Relaxed surfaces of TiMg2O3 (P63/mmc)

Miller indices refer to the conventional cell with roughly a = 2.9 Å, c = 15.2 Å. A slab's termination, or an adsorbate's site, needn't be the most stable one. Unless it was free, the lattice is the bulk crystal's, which may come from another functional.

A (10-10) slab (20 Mg, 30 O and 10 Ti atoms), relaxed in r2SCAN:
60
Lattice="2.9168 0 0 0 15.1688 0 0 0 29.8562" pbc="T T F"
Ti 0 11.377 7.62
O 1.458 10.01 8.269
O 1.458 12.743 8.269
Mg 0 8.797 9.05
Mg 0 13.956 9.05
O 1.458 0.001 9.846
O 1.458 7.583 9.846
Ti 1.458 11.377 9.977
Mg 0 1.213 10.665
Mg 0 6.371 10.665
O 0 10 10.79
O 0 12.753 10.79
O 1.458 2.415 11.538
O 1.458 5.17 11.538
Mg 1.458 8.794 11.572
Mg 1.458 13.959 11.572
Ti 0 3.792 12.364
O 0 7.59 12.405
O 0 15.163 12.405
Ti 0 11.377 12.461
Mg 1.458 1.22 13.206
Mg 1.458 6.364 13.206
O 1.458 10.004 13.291
O 1.458 12.749 13.291
O 0 2.433 14.05
O 0 5.152 14.05
Mg 0 8.803 14.104
Mg 0 13.951 14.104
O 1.458 0 14.928
Ti 1.458 3.792 14.887
O 1.458 7.584 14.928
Ti 1.458 11.377 14.969
Mg 0 1.218 15.753
Mg 0 6.366 15.753
O 0 10.017 15.806
O 0 12.736 15.806
O 1.458 2.42 16.565
O 1.458 5.165 16.565
Mg 1.458 8.805 16.65
Mg 1.458 13.948 16.65
Ti 0 3.792 17.396
O 0 0.005 17.451
O 0 7.579 17.451
Ti 0 11.377 17.492
Mg 1.458 1.21 18.284
Mg 1.458 6.375 18.284
O 1.458 9.999 18.318
O 1.458 12.754 18.318
O 0 2.416 19.066
O 0 5.168 19.066
Mg 0 8.797 19.191
Mg 0 13.956 19.191
Ti 1.458 3.792 19.879
O 1.458 -0.001 20.01
O 1.458 7.586 20.01
Mg 0 1.212 20.806
Mg 0 6.372 20.806
O 1.458 2.426 21.587
O 1.458 5.159 21.587
Ti 0 3.792 22.237

A (10-11) slab (20 Mg, 30 O and 10 Ti atoms), relaxed in r2SCAN with the first 26 atoms held:
60
Lattice="2.9168 0 0 1.4584 15.3777 0 0 0 28.8129" pbc="T T F"
O 2.917 6.651 11.711
Mg 1.458 13.065 11.925
Mg 1.458 5.307 12.34
Ti 2.917 10.392 12.333
O 2.917 1.275 12.522
O 1.458 8.895 12.938
O 2.917 3.993 12.975
O 2.917 14.133 12.956
O 1.458 11.613 13.39
Ti 1.458 2.496 13.579
Mg 2.917 7.581 13.572
Mg 1.458 15.2 13.988
O 1.458 6.237 14.202
Mg 2.917 12.65 14.417
Mg 2.917 4.892 14.832
Ti 1.458 9.977 14.825
O 1.458 0.86 15.014
O 2.917 8.48 15.429
O 1.458 13.718 15.448
O 1.458 3.578 15.467
O 2.917 11.198 15.882
Ti 2.917 2.081 16.071
Mg 1.458 7.166 16.064
Mg 2.917 14.785 16.479
O 2.917 5.822 16.694
Mg 1.458 12.235 16.908
Ti 2.917 11.134 7.582
O 1.458 9.69 7.993
O 1.458 12.358 8.427
Mg 2.917 8.36 8.592
O 1.458 7.052 9.169
Mg 2.917 13.457 9.432
Mg 2.917 5.722 9.837
Ti 1.458 10.761 9.905
O 1.458 1.905 10.271
O 1.458 14.427 10.415
O 1.458 4.456 10.496
O 2.917 9.283 10.483
O 2.917 11.959 10.928
Ti 2.917 2.894 11.055
Mg 1.458 7.957 11.078
Mg 1.458 0.236 11.299
Mg 1.458 4.484 17.328
Ti 2.917 9.566 17.322
O 2.917 0.459 17.477
O 2.917 3.177 17.948
O 1.458 8.07 17.921
O 2.917 13.302 17.925
O 1.458 10.775 18.368
Ti 1.458 1.68 18.519
Mg 2.917 6.723 18.565
Mg 1.458 14.354 18.962
O 1.458 5.424 19.236
Mg 2.917 11.863 19.426
Mg 2.917 4.076 19.832
O 1.458 0.06 19.884
O 1.458 12.885 20.438
O 1.458 2.774 20.458
Ti 2.917 1.289 20.869
Mg 2.917 13.969 21.517

A (20-21) slab (36 Mg, 54 O and 18 Ti atoms), relaxed in r2SCAN with the first 59 atoms held:
108
Lattice="2.9168 0 0 1.4584 30.4425 0 0 0 29.1746" pbc="T T F"
Mg 2.917 21.177 11.549
Ti 2.917 3.36 11.755
Mg 1.458 13.549 11.759
O 2.917 24.801 11.851
O 2.917 7.139 12.07
O 1.458 17.173 12.061
O 2.917 27.547 12.079
O 1.458 19.919 12.289
Mg 1.458 0.729 12.381
Ti 2.917 10.918 12.385
Mg 1.458 23.544 12.591
O 2.917 14.697 12.699
Mg 1.458 5.851 12.808
Ti 2.917 18.476 13.014
Mg 1.458 28.665 13.017
O 1.458 9.475 13.109
O 2.917 1.847 13.319
O 1.458 12.221 13.338
O 2.917 22.256 13.329
O 2.917 4.593 13.548
Mg 1.458 15.846 13.64
Ti 2.917 26.035 13.643
Mg 2.917 8.218 13.85
O 2.917 29.814 13.958
Mg 1.458 20.967 14.066
Ti 1.458 3.15 14.273
Mg 2.917 13.339 14.276
O 1.458 24.592 14.368
O 1.458 6.929 14.587
O 2.917 16.964 14.578
O 1.458 27.338 14.597
O 2.917 19.71 14.807
Mg 2.917 0.52 14.899
Ti 1.458 10.709 14.902
Mg 2.917 23.334 15.108
O 1.458 14.488 15.217
Mg 2.917 5.641 15.325
Ti 1.458 18.267 15.531
Mg 2.917 28.456 15.535
O 2.917 9.266 15.627
O 1.458 1.637 15.837
O 1.458 22.046 15.846
O 2.917 12.012 15.855
O 1.458 4.384 16.065
Mg 2.917 15.636 16.157
Ti 1.458 25.825 16.161
Mg 1.458 8.008 16.367
O 1.458 29.604 16.475
Mg 2.917 20.758 16.584
Ti 2.917 2.941 16.79
Mg 1.458 13.13 16.793
O 2.917 24.382 16.885
O 2.917 6.72 17.105
O 1.458 16.754 17.095
O 2.917 27.128 17.114
O 1.458 19.5 17.324
Mg 1.458 0.31 17.416
Ti 2.917 10.499 17.419
Mg 1.458 23.124 17.626
Ti 2.917 11.32 7.59
O 1.458 9.903 8.123
O 1.458 12.632 8.355
Mg 2.917 8.62 8.817
Ti 2.917 26.442 8.848
Mg 2.917 13.775 9.245
O 1.458 25.018 9.372
O 1.458 7.353 9.501
O 1.458 27.732 9.595
Ti 1.458 11.12 9.93
O 1.458 14.92 10.145
Mg 2.917 23.727 10.071
Mg 2.917 6.074 10.275
Mg 2.917 28.95 10.526
O 2.917 9.684 10.632
O 1.458 22.45 10.776
O 2.917 12.428 10.858
O 1.458 4.865 11.041
O 1.458 2.297 11.097
Mg 2.917 16.038 11.102
Ti 1.458 26.252 11.168
Mg 1.458 8.397 11.327
O 1.458 29.948 11.464
O 2.917 14.274 17.715
Mg 1.458 5.442 17.84
Ti 2.917 18.062 18.03
O 1.458 9.057 18.143
Mg 1.458 28.274 18.064
O 2.917 1.427 18.327
O 1.458 11.792 18.365
O 2.917 21.86 18.401
O 2.917 4.188 18.554
Mg 1.458 15.401 18.678
Mg 2.917 7.776 18.894
O 2.917 29.376 19.037
Mg 1.458 20.575 19.118
Ti 1.458 2.74 19.246
Mg 2.917 12.956 19.333
O 2.917 16.561 19.504
O 1.458 6.53 19.667
O 2.917 19.317 19.841
Mg 2.917 0.088 19.931
O 1.458 14.06 20.258
Mg 2.917 5.239 20.357
Ti 1.458 17.868 20.396
O 1.458 1.229 20.83
O 1.458 3.971 21.057
Mg 2.917 15.233 21.251
Ti 2.917 2.545 21.585

A (10-12) slab (20 Mg, 30 O and 10 Ti atoms), relaxed in r2SCAN:
60
Lattice="2.9168 0 0 0 15.988 0 0 0 26.683" pbc="T T F"
Mg 1.458 13.407 7.303
Ti 0 10.684 7.567
O 1.458 9.186 7.725
Mg 0 7.803 8.147
O 1.458 6.42 8.515
O 0 14.253 8.453
O 1.458 1.168 8.745
O 1.458 11.73 8.705
Mg 0 5.017 8.953
O 1.458 3.646 9.387
Mg 1.458 15.328 9.449
Ti 0 2.018 9.674
Ti 1.458 9.959 9.838
Mg 0 12.715 9.783
O 0 8.415 10.165
Mg 1.458 7.02 10.555
O 0 0.208 10.866
O 1.458 13.591 10.929
O 0 5.631 10.965
O 0 11.001 11.041
Mg 1.458 4.192 11.336
O 0 2.771 11.743
Mg 0 14.51 12.043
Ti 1.458 1.2 12.104
Ti 0 9.189 12.205
Mg 1.458 11.909 12.193
O 1.458 7.63 12.553
Mg 0 6.228 12.954
O 1.458 4.801 13.342
O 0 12.795 13.342
O 1.458 15.37 13.26
O 1.458 10.22 13.423
Mg 0 3.374 13.729
O 1.458 1.972 14.13
Ti 0 0.413 14.478
Mg 1.458 13.681 14.49
Ti 1.458 8.402 14.579
Mg 0 11.08 14.64
O 0 6.832 14.94
Mg 1.458 5.41 15.347
O 0 14.589 15.642
O 0 3.972 15.718
O 0 9.394 15.817
O 1.458 11.999 15.754
Mg 1.458 2.582 16.128
O 0 1.188 16.518
Ti 1.458 15.631 16.845
Mg 0 12.875 16.9
Ti 0 7.585 17.009
Mg 1.458 10.262 17.234
O 1.458 5.956 17.296
Mg 0 4.585 17.73
O 1.458 8.435 17.938
O 1.458 13.861 17.978
O 1.458 3.183 18.168
O 0 11.337 18.23
Mg 0 1.799 18.536
O 1.458 0.416 18.958
Ti 0 14.906 19.116
Mg 1.458 12.184 19.38
